Relaxed structures from a DFT study of the etch step (*Si)3SiH + Br2(g) → (*Si)3SiBr + HBr(g) (Br2 replacing H) on Si(111), with one H on each top Si atom

They can include metastable forms and reference structures, such as a clean host or a free molecule. Learned potentials proposed many of the starting structures, and made any amorphous part.

A slab (Br2H18Si54), relaxed in r2SCAN+rVV10 with the first 27 atoms held:
74
Lattice="11.531 0 0 -5.7655 9.9861 0 0 0 27.5" pbc="T T F"
H 1.922 1.11 6
H 5.765 1.11 6
H 9.609 1.11 6
H 0 4.438 6
H 3.844 4.438 6
H 7.687 4.438 6
H -1.922 7.767 6
H 1.922 7.767 6
H 5.766 7.767 6
Si 1.922 1.11 7.496
Si 5.765 1.11 7.496
Si 9.609 1.11 7.496
Si 0 4.438 7.496
Si 3.844 4.438 7.496
Si 7.687 4.438 7.496
Si -1.922 7.767 7.496
Si 1.922 7.767 7.496
Si 5.766 7.767 7.496
Si 0 0 8.28
Si 3.844 0 8.28
Si 7.687 0 8.28
Si -1.922 3.329 8.28
Si 1.922 3.329 8.28
Si 5.766 3.329 8.28
Si -3.844 6.657 8.28
Si 0 6.657 8.28
Si 3.844 6.657 8.28
Si 0.005 0.001 10.63
Si 3.843 0.001 10.63
Si 7.683 0.002 10.621
Si -1.92 3.331 10.63
Si 1.922 3.328 10.63
Si 5.764 3.329 10.63
Si -3.843 6.657 10.634
Si -0.001 6.655 10.63
Si 3.845 6.652 10.63
Si 0.001 2.22 11.418
Si 3.844 2.219 11.42
Si 7.688 2.218 11.406
Si -1.922 5.548 11.427
Si 1.922 5.547 11.418
Si 5.768 5.546 11.428
Si -3.841 8.875 11.427
Si 0.002 8.876 11.406
Si 3.842 8.878 11.394
Si 3.816 8.892 13.74
Si 0.002 2.22 13.77
Si 3.845 2.218 13.773
Si 7.685 2.218 13.751
Si -1.92 5.547 13.782
Si 1.922 5.546 13.77
Si 5.77 5.534 13.788
Si -3.829 8.88 13.787
Si 0 8.879 13.751
Si 1.922 1.114 14.542
Si 5.77 1.107 14.525
Si 9.606 1.115 14.523
Si 0.003 4.437 14.54
Si 3.839 4.436 14.542
Si 7.698 4.422 14.544
Si -1.903 7.766 14.544
Si 1.915 7.767 14.523
Si 5.745 7.779 14.465
H 1.921 1.117 16.037
H 5.779 1.102 16.02
H 9.598 1.097 16.018
H 7.713 4.347 16.033
H 0.008 4.433 16.034
H 3.836 4.434 16.037
H -1.833 7.79 16.033
H 1.927 7.783 16.018
H 5.6 7.865 15.989
Br 7.005 7.045 17.304
Br -2.954 6.126 18.8

A slab (Br2H18Si54), relaxed in r2SCAN+rVV10 with the first 27 atoms held:
74
Lattice="11.531 0 0 -5.7655 9.9861 0 0 0 27.5" pbc="T T F"
H 1.922 1.11 6
H 5.765 1.11 6
H 9.609 1.11 6
H 0 4.438 6
H 3.844 4.438 6
H 7.687 4.438 6
H -1.922 7.767 6
H 1.922 7.767 6
H 5.766 7.767 6
Si 1.922 1.11 7.496
Si 5.765 1.11 7.496
Si 9.609 1.11 7.496
Si 0 4.438 7.496
Si 3.844 4.438 7.496
Si 7.687 4.438 7.496
Si -1.922 7.767 7.496
Si 1.922 7.767 7.496
Si 5.766 7.767 7.496
Si 0 0 8.28
Si 3.844 0 8.28
Si 7.687 0 8.28
Si -1.922 3.329 8.28
Si 1.922 3.329 8.28
Si 5.766 3.329 8.28
Si -3.844 6.657 8.28
Si 0 6.657 8.28
Si 3.844 6.657 8.28
Si 0 0 10.63
Si 3.843 0.003 10.63
Si 7.689 0 10.63
Si 1.924 3.326 10.63
Si 5.765 3.329 10.634
Si 9.609 3.323 10.63
Si 0.003 6.66 10.62
Si 3.845 6.659 10.63
Si 7.683 6.659 10.63
Si 0.002 2.218 11.419
Si 3.846 2.22 11.428
Si 7.686 2.218 11.427
Si -1.919 5.548 11.394
Si 1.921 5.548 11.404
Si 5.764 5.547 11.428
Si -3.843 8.878 11.419
Si 0 8.875 11.406
Si 3.845 8.877 11.42
Si -1.893 5.562 13.74
Si 1.923 5.551 13.748
Si 0.004 2.217 13.771
Si 3.846 2.22 13.784
Si 7.686 2.205 13.787
Si 5.754 5.552 13.788
Si -3.843 8.879 13.77
Si 0.003 8.876 13.751
Si 3.844 8.876 13.772
Si 1.925 1.109 14.541
Si 5.76 1.094 14.543
Si 9.617 1.107 14.542
Si 0.01 4.438 14.523
Si 3.826 4.441 14.542
Si 7.71 4.449 14.468
Si -1.916 7.771 14.523
Si 1.919 7.765 14.524
Si 5.769 7.773 14.542
H 5.747 1.019 16.033
H 1.92 1.106 16.036
H 9.621 1.106 16.036
H 0.004 4.453 16.018
H 3.747 4.469 16.03
H 7.855 4.53 15.993
H -1.909 7.75 16.018
H 1.911 7.758 16.019
H 5.77 7.777 16.037
Br 6.412 3.739 17.292
Br 4.776 2.86 18.741

A slab (Br2H18Si54), relaxed in r2SCAN+rVV10 with the first 27 atoms held:
74
Lattice="11.531 0 0 -5.7655 9.9861 0 0 0 27.5" pbc="T T F"
H 1.922 1.11 6
H 5.765 1.11 6
H 9.609 1.11 6
H 0 4.438 6
H 3.844 4.438 6
H 7.687 4.438 6
H -1.922 7.767 6
H 1.922 7.767 6
H 5.766 7.767 6
Si 1.922 1.11 7.496
Si 5.765 1.11 7.496
Si 9.609 1.11 7.496
Si 0 4.438 7.496
Si 3.844 4.438 7.496
Si 7.687 4.438 7.496
Si -1.922 7.767 7.496
Si 1.922 7.767 7.496
Si 5.766 7.767 7.496
Si 0 0 8.28
Si 3.844 0 8.28
Si 7.687 0 8.28
Si -1.922 3.329 8.28
Si 1.922 3.329 8.28
Si 5.766 3.329 8.28
Si -3.844 6.657 8.28
Si 0 6.657 8.28
Si 3.844 6.657 8.28
Si 3.844 0 10.63
Si 7.688 0 10.63
Si 1.924 3.328 10.629
Si 5.766 3.329 10.63
Si 9.608 3.328 10.629
Si 0 6.659 10.629
Si 3.848 6.66 10.629
Si 7.684 6.658 10.628
Si 5.765 9.983 10.629
Si 0.001 2.216 11.41
Si 3.845 2.218 11.418
Si 7.688 2.218 11.419
Si -1.924 5.549 11.409
Si 1.925 5.549 11.408
Si 5.766 5.546 11.422
Si -3.843 8.876 11.416
Si 0.001 8.877 11.418
Si 3.843 8.877 11.422
Si 0.002 2.202 13.762
Si 3.846 2.218 13.769
Si 7.688 2.218 13.771
Si 5.765 5.547 13.776
Si -1.936 5.556 13.76
Si 1.939 5.557 13.758
Si -3.844 8.874 13.766
Si 0.001 8.877 13.77
Si 3.844 8.876 13.776
Si 1.928 1.105 14.532
Si 5.767 1.109 14.535
Si 9.609 1.11 14.54
Si 0.003 4.439 14.452
Si 3.844 4.434 14.54
Si 7.687 4.436 14.538
Si -1.921 7.77 14.533
Si 1.921 7.768 14.539
Si 5.767 7.767 14.537
H 1.925 1.101 16.025
H 5.768 1.109 16.029
H 9.619 1.12 16.035
H 0.009 4.448 15.973
H 3.826 4.438 16.034
H 7.702 4.44 16.033
H -1.925 7.765 16.027
H 1.916 7.752 16.033
H 5.772 7.769 16.031
Br 0.064 4.462 18.036
Br 0.101 4.486 20.381

A slab (BrH17Si54), relaxed in r2SCAN+rVV10 with the first 27 atoms held:
72
Lattice="11.531 0 0 -5.7655 9.9861 0 0 0 27.5" pbc="T T F"
H 1.922 1.11 6
H 5.765 1.11 6
H 9.609 1.11 6
H 0 4.438 6
H 3.844 4.438 6
H 7.687 4.438 6
H -1.922 7.767 6
H 1.922 7.767 6
H 5.766 7.767 6
Si 1.922 1.11 7.496
Si 5.765 1.11 7.496
Si 9.609 1.11 7.496
Si 0 4.438 7.496
Si 3.844 4.438 7.496
Si 7.687 4.438 7.496
Si -1.922 7.767 7.496
Si 1.922 7.767 7.496
Si 5.766 7.767 7.496
Si 0 0 8.28
Si 3.844 0 8.28
Si 7.687 0 8.28
Si -1.922 3.329 8.28
Si 1.922 3.329 8.28
Si 5.766 3.329 8.28
Si -3.844 6.657 8.28
Si 0 6.657 8.28
Si 3.844 6.657 8.28
Si 3.846 0.011 10.63
Si 7.688 -0.001 10.633
Si 1.945 3.327 10.63
Si 5.757 3.333 10.63
Si 9.603 3.312 10.632
Si 0.021 6.661 10.635
Si 3.845 6.654 10.629
Si 7.654 6.664 10.619
Si 5.759 9.983 10.628
Si -1.928 5.553 11.345
Si 0.016 2.225 11.4
Si 7.676 2.219 11.424
Si 1.933 5.536 11.439
Si 5.756 5.542 11.443
Si -3.84 8.881 11.403
Si -0.003 8.878 11.416
Si 3.84 8.873 11.428
Si 3.853 2.218 11.452
Si -2.216 5.698 13.653
Si -3.876 8.887 13.748
Si 0.025 2.125 13.752
Si 7.68 2.21 13.778
Si 3.865 2.331 13.805
Si 2.172 5.525 13.789
Si 5.645 5.507 13.795
Si 0.018 8.87 13.766
Si 3.841 8.874 13.784
H -0.907 5.048 14.274
Si 1.99 1.102 14.524
Si 5.744 1.109 14.532
Si 7.588 4.427 14.544
Si 5.759 7.74 14.532
Si -1.943 7.832 14.529
Si 9.6 1.109 14.556
Si 0.432 4.239 14.612
Si 1.928 7.741 14.55
Si 3.904 4.413 14.955
H 1.923 1.081 16.017
H 5.776 1.091 16.027
H 9.623 1.118 16.049
H 7.691 4.487 16.032
H -1.974 7.737 16.019
H 1.927 7.761 16.044
H 5.778 7.773 16.027
Br 0.196 4.284 16.82
